Relaxed surfaces of La4Al3I6 (P-31m)

Miller indices refer to the conventional cell with roughly a = 7.7 Å, c = 19.5 Å. A slab's termination, or an adsorbate's site, needn't be the most stable one. Unless it was free, the lattice is the bulk crystal's, which may come from another functional.

A (0001) slab (6 Al, 12 I and 8 La atoms), relaxed in r2SCAN with the first 9 atoms held:
26
Lattice="7.7326 0 0 -3.8663 6.6967 0 0 0 31.5859" pbc="T T F"
Al 5.155 0 12.248
Al 1.289 2.232 12.248
Al -2.577 4.464 12.248
La 0 0 14.281
La 3.866 2.232 14.283
La 0 4.464 14.283
I 2.575 0 16.355
I -1.288 2.23 16.355
I 2.579 4.466 16.355
I 5.155 0 7.814
I 1.289 2.232 7.814
I -2.578 4.465 7.814
La 0 0 9.88
La 3.866 2.232 9.88
La 0 4.464 9.88
Al 2.578 0 11.906
Al -1.289 2.232 11.906
Al 2.578 4.464 11.906
I 5.114 0 20.026
I 1.31 2.268 20.026
I -2.557 4.429 20.026
La 3.866 2.232 21.895
La 0 4.464 21.895
I 2.621 0 23.764
I -1.31 2.27 23.764
I 2.556 4.427 23.764
